Relaxed structures: Fm-3m PbSe(111) on R-3c Cr2O3(0001)

4 cells of PbSe(111) on 3 of Cr2O3(0001), with [1-10] along [10-10]; the film is strained by −1.5% and −1.5% in the plane and +1.9% along its normal. The learned potential PET-MAD placed the film on the substrate, for up to three pairs of terminations. DFT then relaxed up to 6 Å on each side of the interface, with the rest of the substrate held and the rest of the film rigid, and the same atoms of each slab alone.

The interface (48 Cr, 72 O, 28 Pb and 28 Se atoms), relaxed in r2SCAN+rVV10:
176
Lattice="0 8.5616 0 -7.4145 -4.2808 0 0 0 56" pbc="T T F"
Cr -2.473 -1.426 6.559
Cr -4.945 2.854 6.559
Cr -0.002 2.854 6.559
O -5.656 -1.366 6.717
O -3.406 0.067 6.719
O -5.771 1.299 6.718
O -0.827 1.299 6.718
O -3.185 2.915 6.717
O -5.878 4.348 6.719
O -0.935 4.348 6.719
O -3.299 5.579 6.718
O -0.713 7.196 6.717
Cr -4.944 -2.854 7.627
Cr -2.472 1.427 7.627
Cr -0.001 5.707 7.627
Cr -4.944 0 7.974
Cr -0.001 0 7.974
Cr -2.472 4.281 7.974
O -6.471 -2.86 8.976
O -4.184 -1.527 8.975
O -6.646 0.105 8.974
O -1.703 0.105 8.974
O -3.999 1.421 8.976
O -6.655 2.754 8.975
O -1.712 2.754 8.975
O -4.175 4.386 8.974
O -1.528 5.701 8.976
Cr -2.472 -1.427 9.827
Cr -4.944 2.854 9.827
Cr -0.001 2.854 9.827
Cr -4.943 -2.853 10.405
Cr -2.472 1.427 10.405
Cr 0 5.708 10.405
O -5.894 -1.427 11.245
O -3.232 -0.11 11.245
O -5.703 1.537 11.245
O -0.76 1.537 11.245
O -3.422 2.854 11.245
O -5.703 4.171 11.245
O -0.76 4.171 11.245
O -3.232 5.818 11.245
O -0.951 7.135 11.245
Cr -4.943 0 12.193
Cr 0 0 12.193
Cr -2.471 4.281 12.193
Cr -2.471 -1.427 12.567
Cr -4.943 2.854 12.567
Cr 0 2.854 12.567
O -6.654 -2.964 13.516
O -4.183 -1.317 13.516
O -6.463 0 13.516
O -1.52 0 13.516
O -4.183 1.317 13.516
O -6.654 2.964 13.516
O -1.711 2.964 13.516
O -3.992 4.281 13.516
O -1.711 5.598 13.516
Cr -4.943 -2.854 14.464
Cr -2.471 1.427 14.464
Cr 0 5.708 14.464
Cr -4.943 0 14.838
Cr 0 0 14.838
Cr -2.471 4.281 14.838
O -5.703 -1.537 15.787
O -3.232 0.11 15.787
O -5.894 1.427 15.787
O -0.951 1.427 15.787
O -3.232 2.744 15.787
O -5.703 4.391 15.787
O -0.76 4.391 15.787
O -3.422 5.708 15.787
O -0.76 7.024 15.787
Cr -2.471 -1.427 16.735
Cr -4.943 2.854 16.735
Cr 0 2.854 16.735
Cr -4.943 -2.854 17.109
Cr -2.471 1.427 17.109
Cr 0 5.708 17.109
O -6.654 -2.744 18.058
O -3.992 -1.427 18.058
O -6.654 -0.11 18.058
O -1.711 -0.11 18.058
O -4.183 1.537 18.058
O -6.463 2.854 18.058
O -1.52 2.854 18.058
O -4.183 4.171 18.058
O -1.711 5.818 18.058
Cr -7.405 -4.263 19.03
Cr -4.958 -0.004 19.028
Cr -2.455 4.27 19.032
Cr -2.466 -1.425 19.268
Cr -7.412 -1.427 19.396
Cr -4.937 2.862 19.388
O -5.714 -1.318 20.336
O -5.707 1.324 20.311
O -0.762 1.327 20.334
O -3.218 2.954 20.32
O -5.875 4.305 20.311
O -0.922 4.286 20.335
O -3.347 -0.03 20.393
O -3.232 5.685 20.394
O -0.807 7.191 20.387
Cr -7.347 1.37 21.416
Cr -2.43 1.491 21.429
Cr -5.006 -2.845 21.451
Cr -4.987 0.012 21.641
Cr -7.359 4.309 21.641
Cr -2.456 4.253 21.643
Cr -2.463 7.133 21.693
O -1.664 0.059 22.547
O -4.139 4.37 22.545
O -1.545 5.72 22.542
O -6.544 -2.85 22.618
O -4.135 -1.453 22.557
O -4.03 1.393 22.602
O -6.559 2.806 22.574
O -1.699 2.816 22.628
O -6.605 0.05 22.671
Cr -4.839 2.892 23.34
Cr -0.038 2.84 23.429
Pb -3.126 -0.004 24.701
Pb -0.292 6.133 24.7
Se -4.759 2.162 25.745
Se -0.692 3.527 25.771
Se -4.152 -2.278 26.258
Se -0.628 -0.121 26.495
Pb -3.068 4.069 27.656
Pb -6.61 -2.257 27.877
Pb -6.725 2.022 28.222
Pb -2.975 -0.23 28.269
Se -5.443 4.051 29.742
Se -1.841 6.148 29.76
Se -5.508 -0.209 29.982
Se -1.723 1.951 29.957
Pb -4.237 -2.337 31.676
Pb -0.529 -0.197 31.676
Pb -4.237 1.944 31.676
Pb -0.529 4.084 31.676
Se -6.708 -2.337 33.484
Se -3.001 -0.197 33.484
Se -6.708 1.944 33.484
Se -3.001 4.084 33.484
Pb -5.473 -0.197 35.292
Pb -1.765 1.944 35.292
Pb -5.473 4.084 35.292
Pb -1.765 6.224 35.292
Se -4.237 -2.337 37.1
Se -0.529 -0.197 37.1
Se -4.237 1.944 37.1
Se -0.529 4.084 37.1
Pb -6.708 -2.337 38.908
Pb -3.001 -0.197 38.908
Pb -6.708 1.944 38.908
Pb -3.001 4.084 38.908
Se -5.473 -0.197 40.716
Se -1.765 1.944 40.716
Se -5.473 4.084 40.716
Se -1.765 6.224 40.716
Pb -4.237 -2.337 42.524
Pb -0.529 -0.197 42.524
Pb -4.237 1.944 42.524
Pb -0.529 4.084 42.524
Se -3.045 -0.198 44.286
Se -3.045 4.082 44.286
Se -6.662 -2.339 44.374
Se -6.662 1.942 44.374
Pb -5.453 -0.198 46.076
Pb -5.453 4.083 46.076
Pb -1.707 1.943 46.233
Pb -1.707 6.224 46.233
Se -0.57 -0.197 47.924
Se -0.57 4.084 47.924
Se -4.158 -2.34 48.073
Se -4.158 1.941 48.073
Pb -2.859 -0.197 49.45
Pb -2.859 4.084 49.45

The strained slab of Fm-3m PbSe(111) alone (28 Pb and 28 Se atoms), relaxed in r2SCAN+rVV10:
56
Lattice="0 8.5616 0 -7.4145 -4.2808 0 0 0 38.4" pbc="T T F"
Pb -1.796 1.902 6.928
Pb -1.796 6.183 6.928
Se -0.453 -0.239 8.256
Se -0.453 4.041 8.256
Se -4.126 1.887 8.39
Se -4.126 6.168 8.39
Pb -2.962 -0.244 10.072
Pb -2.962 4.037 10.072
Pb -6.621 -2.378 10.255
Pb -6.621 1.902 10.255
Se -5.391 -0.241 11.935
Se -5.391 4.04 11.935
Se -1.633 1.892 12.003
Se -1.633 6.172 12.003
Pb -4.131 1.894 13.774
Pb -0.424 4.035 13.774
Pb -4.131 6.175 13.774
Pb -0.424 8.316 13.774
Se -6.602 -2.386 15.582
Se -2.895 -0.246 15.582
Se -6.602 1.894 15.582
Se -2.895 4.035 15.582
Pb -5.367 -0.246 17.39
Pb -1.659 1.894 17.39
Pb -5.367 4.035 17.39
Pb -1.659 6.175 17.39
Se -4.131 1.894 19.198
Se -0.424 4.035 19.198
Se -4.131 6.175 19.198
Se -0.424 8.316 19.198
Pb -6.602 -2.386 21.006
Pb -2.895 -0.246 21.006
Pb -6.602 1.894 21.006
Pb -2.895 4.035 21.006
Se -5.367 -0.246 22.814
Se -1.659 1.894 22.814
Se -5.367 4.035 22.814
Se -1.659 6.175 22.814
Pb -4.131 1.894 24.622
Pb -0.424 4.035 24.622
Pb -4.131 6.175 24.622
Pb -0.424 8.316 24.622
Se -2.94 -0.248 26.384
Se -2.94 4.033 26.384
Se -6.556 -2.388 26.472
Se -6.556 1.892 26.472
Pb -5.347 -0.247 28.173
Pb -5.347 4.034 28.173
Pb -1.601 1.894 28.331
Pb -1.601 6.174 28.331
Se -0.465 -0.246 30.021
Se -0.465 4.035 30.021
Se -4.052 1.892 30.17
Se -4.052 6.173 30.17
Pb -2.754 -0.246 31.548
Pb -2.754 4.034 31.548
